La2Lu2Co2Sn5 (Cm)

La2Lu2Co2Sn5 was modelled from Y4Co2Sn5 (C2/m; itself a constructed crystal) by replacing Y by Lu, then replacing 50% of the Lu by La in an ordered pattern.

Method
r2SCAN: meta-GGA DFT (our DFT code), gave the structure
HSE06: hybrid DFT (our DFT code), relaxed for itself
PBEsol: plane-wave DFT (our DFT code), relaxed for itself

Computing times, on virtual CPUs of a shared AMD EPYC server
Method | k-points | One run
r2SCAN (our DFT code) | 7×7×7 | 4.5 min on 2 CPUs
r2SCAN (VASP) | 7×7×7 | not given
PBEsol (our DFT code) | 7×7×7 | 90 s on 4 CPUs
r2SCAN (our DFT code, second run) | 7×7×7 | 3.2 min on 2 CPUs
SCAN+rVV10 (VASP) | 7×7×7 | not given
HSE06 (our DFT code) | 7×7×7 | 3.4 min on 16 CPUs
HSEsol (our DFT code) | 7×7×7 | 3.6 min on 16 CPUs
One run is the wall time to compute the 11-atom cell from scratch, at fixed geometry with those k-points, plus any analysis of its bands, orbitals and charges, which differs between methods.

The properties listed below are for a state with no moment on Co. HSE06 tends to make a metal's bands too wide and its moments too large, so a GGA is often nearer to measurement. The density of states is a broadened average over interpolated bands, and can be 20% or more from the value at the Fermi level itself.

Structure
The crystal is monoclinic (Cm). Its primitive cell in extended XYZ format, in Å:
11
Lattice="0 0 -4.4761 -4.5739 -5.2305 2.2381 -6.709 5.3307 2.2381" pbc="T T T"
Co -8.908 0.871 0
Co -2.407 -0.914 0
Lu -4.508 -1.535 -2.238
Lu -9.078 -1.03 2.238
La -6.656 1.747 2.238
La -2.153 1.269 -2.238
Sn -6.723 5.31 2.238
Sn -8.123 3.45 0
Sn -3.286 -3.387 0
Sn -6.9 -0.744 0
Sn -4.382 0.794 0

Properties
Property | Method and value
Formation energy (eV/atom) | r2SCAN gives −0.535, HSE06 gives −0.509, PBEsol gives −0.586
Volume per atom (Å³) | r2SCAN gives 24.20, HSE06 gives 24.12, PBEsol gives 23.43
Density of states within 0.4 eV of E_F (states/eV per atom) | r2SCAN gives 0.62, HSE06 gives 0.44, PBEsol gives 0.69

It has no band gap in r2SCAN. It has none in HSE06 or HSEsol either.

Stability
At 0 K, the machine-learned potential PET-OMat-S finds no imaginary vibration in a supercell of 22 atoms. Its r2SCAN energy of mixing from Lu4Co2Sn5 and La4Co2Sn5 in the C2/m structure is +27 meV/atom.